Relaxed structures from a DFT study of F at the Σ11 (113)[1-10] symmetric tilt grain boundary in fcc Cu

They can include metastable forms and reference structures, such as a clean host or a free molecule. Learned potentials proposed many of the starting structures, and made any amorphous part.

A slab (Cu175F), relaxed in r2SCAN with the first 24 atoms held:
176
Lattice="5.0567 -8.3857 0 5.0567 8.3857 0 0 0 35.59" pbc="T T F"
Cu 3.157 -3.975 16.061
Cu 5.686 -3.975 16.061
Cu 1.893 0.218 16.061
Cu 4.422 0.218 16.061
Cu 6.95 0.218 16.061
Cu 9.479 0.218 16.061
Cu 3.157 4.411 16.061
Cu 5.686 4.411 16.061
Cu 5.686 -6.247 17.254
Cu 1.893 -2.054 17.254
Cu 4.422 -2.054 17.254
Cu 6.95 -2.054 17.254
Cu 3.158 2.139 17.254
Cu 5.686 2.139 17.254
Cu 8.214 2.139 17.254
Cu 4.422 6.332 17.254
Cu 3.157 -3.977 18.452
Cu 5.686 -3.977 18.452
Cu 1.893 0.216 18.452
Cu 4.422 0.216 18.452
Cu 6.95 0.216 18.452
Cu 9.479 0.216 18.452
Cu 3.157 4.409 18.452
Cu 5.686 4.409 18.452
Cu 4.449 -4.369 6.506
Cu 6.976 -4.369 6.507
Cu 0.656 -0.176 6.507
Cu 3.184 -0.176 6.507
Cu 5.712 -0.176 6.507
Cu 8.241 -0.176 6.507
Cu 4.448 4.017 6.507
Cu 6.977 4.017 6.507
Cu 4.448 -6.656 7.431
Cu 3.184 -2.463 7.431
Cu 5.713 -2.463 7.431
Cu 8.241 -2.463 7.431
Cu 1.92 1.73 7.431
Cu 4.448 1.729 7.432
Cu 6.976 1.73 7.431
Cu 5.712 5.923 7.431
Cu 3.182 -4.775 8.559
Cu 5.71 -4.775 8.56
Cu 1.918 -0.583 8.56
Cu 4.446 -0.583 8.56
Cu 6.974 -0.582 8.56
Cu 9.503 -0.583 8.56
Cu 3.182 3.611 8.56
Cu 5.71 3.61 8.559
Cu 5.708 -7.043 9.624
Cu 1.915 -2.851 9.624
Cu 4.443 -2.85 9.624
Cu 6.972 -2.85 9.624
Cu 3.179 1.342 9.624
Cu 5.707 1.342 9.624
Cu 8.236 1.342 9.624
Cu 4.443 5.535 9.624
Cu 4.439 -5.134 10.709
Cu 6.968 -5.134 10.71
Cu 0.647 -0.941 10.709
Cu 3.175 -0.941 10.71
Cu 5.704 -0.941 10.71
Cu 8.232 -0.941 10.71
Cu 4.44 3.252 10.71
Cu 6.968 3.252 10.709
Cu 3.17 -3.224 11.782
Cu 5.699 -3.224 11.782
Cu 1.906 0.969 11.782
Cu 4.434 0.969 11.782
Cu 6.963 0.969 11.782
Cu 9.491 0.969 11.782
Cu 3.17 5.162 11.782
Cu 5.699 5.161 11.781
Cu 5.694 -5.515 12.871
Cu 1.902 -1.322 12.87
Cu 4.431 -1.322 12.871
Cu 6.959 -1.322 12.871
Cu 3.167 2.871 12.871
Cu 5.695 2.871 12.871
Cu 8.223 2.871 12.871
Cu 4.431 7.064 12.871
Cu 4.427 -3.604 13.928
Cu 6.955 -3.605 13.928
Cu 0.634 0.589 13.928
Cu 3.163 0.589 13.928
Cu 5.691 0.588 13.928
Cu 8.22 0.588 13.928
Cu 4.427 4.781 13.928
Cu 6.955 4.781 13.928
Cu 4.425 -5.892 15.047
Cu 3.161 -1.7 15.047
Cu 5.689 -1.7 15.046
Cu 8.218 -1.7 15.046
Cu 1.897 2.493 15.045
Cu 4.426 2.493 15.046
Cu 6.954 2.493 15.046
Cu 5.69 6.686 15.046
Cu 4.426 -5.893 19.462
Cu 3.161 -1.7 19.462
Cu 5.689 -1.701 19.46
Cu 8.219 -1.701 19.459
Cu 1.897 2.492 19.462
Cu 4.425 2.492 19.462
Cu 6.954 2.492 19.463
Cu 5.69 6.686 19.462
Cu 4.429 -3.602 20.584
Cu 6.958 -3.604 20.584
Cu 0.638 0.591 20.587
Cu 3.164 0.59 20.587
Cu 5.693 0.59 20.587
Cu 8.223 0.59 20.586
Cu 4.43 4.783 20.585
Cu 6.958 4.782 20.587
Cu 5.698 -5.512 21.637
Cu 1.904 -1.319 21.636
Cu 4.432 -1.319 21.633
Cu 6.961 -1.321 21.626
Cu 3.168 2.874 21.637
Cu 5.696 2.872 21.636
Cu 8.228 2.872 21.635
Cu 4.433 7.066 21.634
Cu 3.175 -3.221 22.733
Cu 5.702 -3.22 22.727
Cu 1.908 0.976 22.737
Cu 4.435 0.972 22.732
Cu 6.965 0.972 22.735
Cu 9.496 0.972 22.733
Cu 3.172 5.166 22.727
Cu 5.7 5.165 22.733
Cu 4.446 -5.129 23.798
Cu 6.971 -5.124 23.805
Cu 0.648 -0.932 23.798
Cu 3.179 -0.933 23.797
Cu 5.71 -0.938 23.789
Cu 8.23 -0.938 23.788
Cu 4.438 3.256 23.798
Cu 6.971 3.256 23.791
Cu 5.713 -7.027 24.893
Cu 6.975 -2.852 24.887
Cu 1.917 -2.841 24.881
Cu 4.452 -2.846 24.881
Cu 3.178 1.358 24.893
Cu 5.702 1.35 24.887
Cu 8.246 1.351 24.887
Cu 4.44 5.54 24.882
Cu 3.186 -4.755 25.949
Cu 4.457 -0.555 25.947
Cu 9.497 -0.556 25.949
Cu 5.714 3.63 25.948
Cu 5.726 -4.753 25.985
Cu 1.921 -0.556 25.957
Cu 6.977 -0.568 25.95
Cu 3.173 3.631 25.985
Cu 3.191 -2.476 27.018
Cu 5.723 -2.498 27.022
Cu 8.235 -2.501 27.024
Cu 6.982 1.696 27.007
Cu 5.711 5.909 27.018
Cu 4.477 -6.666 27.056
Cu 1.924 1.737 27.059
Cu 4.429 1.718 27.054
Cu 4.444 -4.356 28.111
Cu 0.657 -0.159 28.126
Cu 3.191 -0.161 28.123
Cu 5.724 -0.186 28.146
Cu 8.238 -0.187 28.147
Cu 4.462 4.027 28.111
Cu 6.982 4.035 28.139
Cu 6.98 -2.119 29.047
Cu 5.647 -6.253 29.141
Cu 1.924 -2.058 29.062
Cu 4.449 -2.075 29.06
Cu 3.265 2.126 29.141
Cu 5.742 2.122 29.055
Cu 8.225 2.122 29.056
Cu 4.455 6.31 29.06
F 1.93 2.487 30.455

A slab (Cu175F), relaxed in r2SCAN with the first 24 atoms held:
176
Lattice="5.0567 -8.3857 0 5.0567 8.3857 0 0 0 35.59" pbc="T T F"
Cu 3.157 -3.975 16.061
Cu 5.686 -3.975 16.061
Cu 1.893 0.218 16.061
Cu 4.422 0.218 16.061
Cu 6.95 0.218 16.061
Cu 9.479 0.218 16.061
Cu 3.157 4.411 16.061
Cu 5.686 4.411 16.061
Cu 5.686 -6.247 17.254
Cu 1.893 -2.054 17.254
Cu 4.422 -2.054 17.254
Cu 6.95 -2.054 17.254
Cu 3.158 2.139 17.254
Cu 5.686 2.139 17.254
Cu 8.214 2.139 17.254
Cu 4.422 6.332 17.254
Cu 3.157 -3.977 18.452
Cu 5.686 -3.977 18.452
Cu 1.893 0.216 18.452
Cu 4.422 0.216 18.452
Cu 6.95 0.216 18.452
Cu 9.479 0.216 18.452
Cu 3.157 4.409 18.452
Cu 5.686 4.409 18.452
Cu 4.399 -4.371 6.534
Cu 0.658 -0.156 6.517
Cu 3.18 -0.157 6.517
Cu 5.708 -0.19 6.522
Cu 8.243 -0.191 6.522
Cu 4.493 4.015 6.534
Cu 6.974 4.027 6.523
Cu 4.446 -6.654 7.447
Cu 3.187 -2.448 7.434
Cu 4.448 1.731 7.447
Cu 6.976 1.724 7.436
Cu 1.918 1.757 7.442
Cu 5.707 5.937 7.433
Cu 5.715 -2.484 7.468
Cu 8.235 -2.484 7.468
Cu 5.737 -4.76 8.519
Cu 3.153 3.626 8.518
Cu 3.186 -4.779 8.573
Cu 1.917 -0.578 8.563
Cu 4.445 -0.58 8.569
Cu 6.974 -0.59 8.565
Cu 9.503 -0.581 8.569
Cu 5.703 3.607 8.573
Cu 5.706 -7.03 9.617
Cu 4.445 -2.856 9.629
Cu 6.971 -2.861 9.619
Cu 1.914 -2.848 9.623
Cu 5.711 1.336 9.633
Cu 8.232 1.337 9.633
Cu 3.179 1.355 9.617
Cu 4.442 5.53 9.628
Cu 4.444 -5.134 10.71
Cu 6.968 -5.131 10.703
Cu 0.646 -0.938 10.709
Cu 3.176 -0.937 10.709
Cu 5.706 -0.944 10.717
Cu 8.23 -0.943 10.717
Cu 4.435 3.252 10.709
Cu 6.968 3.254 10.708
Cu 3.172 -3.223 11.782
Cu 5.702 -3.224 11.783
Cu 1.906 0.973 11.775
Cu 4.432 0.97 11.782
Cu 6.963 0.968 11.791
Cu 9.493 0.97 11.782
Cu 3.168 5.161 11.783
Cu 5.697 5.163 11.782
Cu 5.695 -5.513 12.871
Cu 1.902 -1.321 12.869
Cu 4.43 -1.321 12.874
Cu 6.959 -1.322 12.878
Cu 3.165 2.873 12.871
Cu 5.695 2.872 12.87
Cu 8.223 2.872 12.87
Cu 4.431 7.065 12.873
Cu 4.428 -3.604 13.927
Cu 6.955 -3.603 13.931
Cu 0.635 0.59 13.926
Cu 3.16 0.59 13.926
Cu 5.689 0.589 13.929
Cu 8.221 0.589 13.929
Cu 4.426 4.782 13.927
Cu 6.955 4.782 13.927
Cu 4.425 -5.892 15.047
Cu 3.16 -1.699 15.046
Cu 5.689 -1.699 15.049
Cu 8.219 -1.699 15.048
Cu 1.896 2.493 15.046
Cu 4.425 2.493 15.046
Cu 6.954 2.494 15.047
Cu 5.69 6.686 15.046
Cu 4.426 -5.894 19.461
Cu 3.161 -1.701 19.462
Cu 5.69 -1.701 19.461
Cu 8.217 -1.701 19.46
Cu 1.896 2.492 19.462
Cu 4.424 2.492 19.462
Cu 6.954 2.492 19.464
Cu 5.689 6.685 19.462
Cu 4.429 -3.604 20.585
Cu 6.957 -3.604 20.587
Cu 0.636 0.589 20.588
Cu 3.164 0.589 20.588
Cu 5.693 0.588 20.586
Cu 8.221 0.588 20.586
Cu 4.428 4.782 20.586
Cu 6.957 4.781 20.585
Cu 5.697 -5.514 21.638
Cu 1.903 -1.322 21.634
Cu 4.432 -1.322 21.634
Cu 6.96 -1.323 21.634
Cu 3.166 2.872 21.637
Cu 5.692 2.871 21.634
Cu 8.229 2.871 21.634
Cu 4.431 7.063 21.634
Cu 3.171 -3.225 22.733
Cu 5.699 -3.224 22.733
Cu 1.907 0.971 22.736
Cu 4.434 0.97 22.733
Cu 6.963 0.97 22.731
Cu 9.492 0.97 22.733
Cu 3.17 5.162 22.733
Cu 5.698 5.161 22.733
Cu 4.446 -5.131 23.806
Cu 6.967 -5.126 23.807
Cu 0.645 -0.939 23.794
Cu 3.176 -0.939 23.793
Cu 5.705 -0.939 23.796
Cu 8.231 -0.939 23.796
Cu 4.431 3.255 23.806
Cu 6.967 3.252 23.786
Cu 5.71 -7.035 24.888
Cu 1.915 -2.843 24.884
Cu 4.451 -2.846 24.886
Cu 6.972 -2.844 24.889
Cu 5.707 1.344 24.884
Cu 8.237 1.344 24.884
Cu 3.177 1.351 24.888
Cu 4.436 5.54 24.887
Cu 3.18 -4.759 25.943
Cu 5.714 3.626 25.942
Cu 5.722 -4.75 25.993
Cu 1.919 -0.561 25.955
Cu 4.448 -0.566 25.954
Cu 6.976 -0.568 25.96
Cu 9.503 -0.566 25.955
Cu 3.172 3.635 25.994
Cu 4.446 -6.688 27.03
Cu 3.189 -2.493 27.023
Cu 1.921 1.712 27.048
Cu 4.454 1.697 27.029
Cu 6.978 1.709 27.021
Cu 5.711 5.893 27.023
Cu 5.725 -2.485 27.052
Cu 8.231 -2.486 27.053
Cu 4.424 -4.388 28.127
Cu 0.662 -0.186 28.138
Cu 3.184 -0.185 28.138
Cu 4.481 3.997 28.125
Cu 6.98 -4.399 28.226
Cu 5.724 -0.184 28.151
Cu 8.236 -0.185 28.151
Cu 6.981 4.012 28.151
Cu 5.686 -6.324 29.091
Cu 1.923 -2.089 29.077
Cu 4.418 -2.077 29.076
Cu 3.218 2.062 29.091
Cu 5.727 2.101 29.084
Cu 8.233 2.101 29.083
Cu 4.484 6.307 29.076
Cu 6.978 -2.009 29.179
F 6.996 -3.657 30.153
